Relaxed structures from a DFT study of the aqueous cleavage of the Si-O bond of Si(OSi(OH)3)2F-OSi(OH)3 (a cluster model of SiO2) by OH⁻; 3 further explicit waters

They can include metastable forms and fragments. Learned potentials proposed many of the starting structures.

The reactants' complex (1 F, 16 H, 16 O and 4 Si atoms, charge -1, singlet), relaxed in B3LYP-D4 in a continuum of water:
37
pbc="F F F"
O -1.828 1.474 1.634
Si -1.132 2.894 1.214
O -2.237 4.091 1.26
O 0.127 3.258 2.175
O -0.669 2.839 -0.354
Si -0.046 1.985 -1.574
F -0.081 2.944 -2.858
O -0.932 0.689 -1.919
Si -1.532 -0.699 -1.214
O -0.399 -1.364 -0.305
O -2.871 -0.245 -0.359
O -2.061 -1.613 -2.458
O 1.494 1.619 -1.284
Si 2.676 0.52 -0.962
O 3.412 0.926 0.43
O 3.88 0.644 -2.065
O 2.047 -0.971 -0.993
O -0.209 -0.571 2.16
O 1.792 1.168 2.566
O -0.199 -3.989 -0.034
O -1.765 -4.296 -2.237
H -1.251 0.73 1.967
H -2.675 4.287 2.101
H 0.792 2.545 2.368
H -0.473 -1.279 2.766
H -2.693 0.391 0.366
H -1.961 -2.6 -2.401
H 2.852 1.015 1.245
H 3.707 0.339 -2.968
H 1.076 -1.129 -0.721
H -0.27 -0.946 1.219
H 2.213 1.086 3.436
H 1.13 0.428 2.505
H -0.246 -2.991 -0.112
H 0.735 -4.211 -0.161
H -1.151 -4.312 -1.458
H -1.25 -4.657 -2.975

The products' complex (1 F, 16 H, 16 O and 4 Si atoms, charge -1, singlet), relaxed in B3LYP-D4 in a continuum of water:
37
pbc="F F F"
O -3.276 1.271 -0.232
Si -2.387 0.907 -1.539
O -2.074 -0.7 -1.607
O -3.349 1.38 -2.777
O -0.985 1.728 -1.591
Si 0.599 1.95 -1.286
F 0.918 3.406 -1.922
O 0.781 2.174 0.322
Si 1.19 1.577 1.782
O 0.851 2.664 2.953
O 0.239 0.309 2.18
O 2.774 1.206 1.808
O 0.514 -1.497 -1.737
Si 1.017 -2.441 -0.503
O 0.618 -3.964 -0.96
O 2.617 -2.331 -0.233
O 0.25 -2.054 0.901
O 3.611 0.147 -0.509
O 1.534 0.833 -1.894
O -2.416 -2.086 0.822
O -2.483 0.355 2.169
H -2.982 0.972 0.667
H -1.137 -1.01 -1.725
H -3.021 1.273 -3.682
H 1.26 3.541 2.906
H 0.341 -0.561 1.711
H 3.184 0.839 0.978
H 0.635 -4.667 -0.295
H 3.069 -1.449 -0.318
H -0.751 -2.132 0.902
H 4.465 0.337 -0.926
H 0.953 -0.571 -1.846
H 2.887 0.482 -1.134
H -2.586 -1.329 1.424
H -2.477 -1.683 -0.071
H -1.503 0.429 2.276
H -2.879 0.696 2.985

An intermediate (1 F, 16 H, 16 O and 4 Si atoms, charge -1, singlet), relaxed in B3LYP-D4 in a continuum of water:
37
pbc="F F F"
O 1.022 2.69 2.764
Si 0.481 1.327 2.05
O 1.06 0.092 2.945
O -1.181 1.297 2.008
O 0.938 1.256 0.515
Si 0.556 0.958 -1.077
F 0.556 2.706 -1.36
O -1.064 0.946 -1.509
Si -2.308 -0.078 -1.284
O -3.667 0.59 -1.919
O -2.15 -1.543 -1.989
O -2.586 -0.262 0.322
O 0.582 -0.755 -0.879
Si 0.874 -2.124 -0.127
O -0.133 -3.181 -0.919
O 2.445 -2.557 -0.203
O 0.496 -2.154 1.474
O 3.669 -1.113 -2.122
O 1.784 0.844 -2.223
O -2.13 -2.504 1.83
O 0.868 4.473 0.7
H 0.99 3.466 2.147
H 0.917 -0.796 2.533
H -1.66 1.385 2.846
H -3.715 0.713 -2.878
H -1.45 -2.152 -1.664
H -2.112 0.35 0.941
H -0.28 -4.069 -0.561
H 2.966 -2.1 -0.917
H -0.468 -2.307 1.687
H 3.692 -1.553 -2.985
H 2.061 1.699 -2.582
H 2.995 -0.392 -2.216
H -2.45 -2.311 2.724
H -2.418 -1.736 1.28
H 0.733 3.852 -0.052
H 0.086 5.045 0.698
